Relaxed structures: Ti2SiSb3

In Ti2SiSb3, one Sb atom in 12 (9-fold site) was replaced by Cd or Bi. All runs used one cell of 24 atoms, in which the atoms and the lattice relaxed.

Ti2SiSb3 (P-4m2), relaxed in PBEsol:
{"group": "P-4m2", "cell": {"a": 3.769, "c": 8.156}, "sites": [["Sb", "1b", 0.5, 0.5, 0], ["Sb", "2g", 0, 0.5, 0.6145], ["Si", "1a", 0, 0, 0], ["Ti", "2g", 0, 0.5, 0.2512]]}

Cd substituting for Sb (9-fold site) in Ti2SiSb3 (P-4m2), 1 in 12, relaxed in r2SCAN:
24
Lattice="0 7.6091 0 -7.6087 0 0 3.8043 -3.8045 8.2611" pbc="T T T"
Sb -5.7 1.902 0.015
Sb -1.909 1.902 0.015
Ti 0 1.902 2.048
Ti -3.804 1.902 2.079
Ti -3.804 5.707 2.064
Ti 0 5.707 2.067
Sb -5.742 0.033 3.213
Sb -1.867 0.033 3.213
Sb -5.742 3.772 3.213
Sb -1.867 3.772 3.213
Sb -3.804 -1.902 5.05
Sb 0 -1.902 5.076
Sb -3.804 1.902 5.072
Cd 0 1.902 5.051
Ti -1.975 -0.06 6.205
Ti 1.975 -0.06 6.205
Ti -1.975 3.865 6.205
Ti 1.975 3.865 6.205
Si 0 0.008 8.229
Sb -1.9 1.902 8.236
Sb 1.9 1.902 8.236
Si 0 3.797 8.229
Si 3.804 -3.802 8.259
Si 3.804 -0.003 8.259

Cd substituting for Sb (9-fold site) in Ti2SiSb3 (P-4m2), 1 in 12, relaxed in PBEsol:
24
Lattice="0 7.5471 0 -7.5475 0 0 3.7737 -3.7735 8.1661" pbc="T T T"
Si 0 0.002 0
Sb -5.657 1.887 0.014
Sb -1.89 1.887 0.014
Si 0 3.772 0
Ti 0 1.887 2.036
Ti -3.774 5.66 2.042
Ti 0 5.66 2.043
Ti -3.774 1.887 2.053
Sb -5.691 0.028 3.171
Sb -1.856 0.028 3.171
Sb -5.691 3.746 3.171
Sb -1.856 3.746 3.171
Sb -3.774 -1.887 4.995
Sb 0 -1.887 5.02
Sb -3.774 1.887 5.016
Cd 0 1.887 5.01
Ti -1.952 -0.053 6.129
Ti 1.952 -0.053 6.129
Ti -1.952 3.827 6.129
Ti 1.952 3.827 6.129
Si 0 0.005 8.133
Sb -1.884 1.887 8.143
Sb 1.884 1.887 8.143
Si 0 3.768 8.133

Bi substituting for Sb (9-fold site) in Ti2SiSb3 (P-4m2), 1 in 12, relaxed in r2SCAN:
24
Lattice="0 7.6155 0 -7.6235 0 0 3.8117 -3.8078 8.2681" pbc="T T T"
Si 0 0.005 0.001
Sb -5.716 1.904 0.008
Sb -1.908 1.904 0.008
Si 0 3.803 0.001
Ti -3.812 1.904 2.077
Ti 0 1.904 2.06
Ti -3.812 5.712 2.067
Ti 0 5.712 2.075
Sb -5.713 -0.006 3.178
Sb -1.91 -0.006 3.178
Sb -5.713 3.813 3.178
Sb -1.91 3.813 3.178
Sb -3.812 -1.904 5.078
Sb 0 -1.904 5.084
Sb -3.812 1.904 5.081
Bi 0 1.904 5.094
Ti -1.937 -0.025 6.202
Ti 1.937 -0.025 6.202
Ti -1.937 3.833 6.202
Ti 1.937 3.833 6.202
Si 0 0.001 8.266
Sb -1.911 1.904 8.264
Sb 1.911 1.904 8.264
Si 0 3.807 8.266

Bi substituting for Sb (9-fold site) in Ti2SiSb3 (P-4m2), 1 in 12, relaxed in PBEsol:
24
Lattice="0 7.5567 0 -7.5621 0 0 3.7811 -3.7783 8.1729" pbc="T T T"
Si 0 0.005 0.003
Sb -5.67 1.889 0.009
Sb -1.892 1.889 0.009
Si 0 3.773 0.003
Ti 0 1.889 2.039
Ti -3.781 5.668 2.043
Ti -3.781 1.889 2.054
Ti 0 5.667 2.052
Sb -5.667 -0.006 3.14
Sb -1.895 -0.006 3.14
Sb -5.667 3.784 3.14
Sb -1.895 3.784 3.14
Sb -3.781 -1.889 5.019
Sb 0 -1.889 5.028
Sb -3.781 1.889 5.025
Bi 0 1.889 5.039
Ti -1.921 -0.024 6.13
Ti 1.921 -0.024 6.13
Ti -1.921 3.803 6.13
Ti 1.921 3.803 6.13
Si 0 0.001 8.17
Sb -1.896 1.889 8.168
Sb 1.896 1.889 8.168
Si 0 3.778 8.17
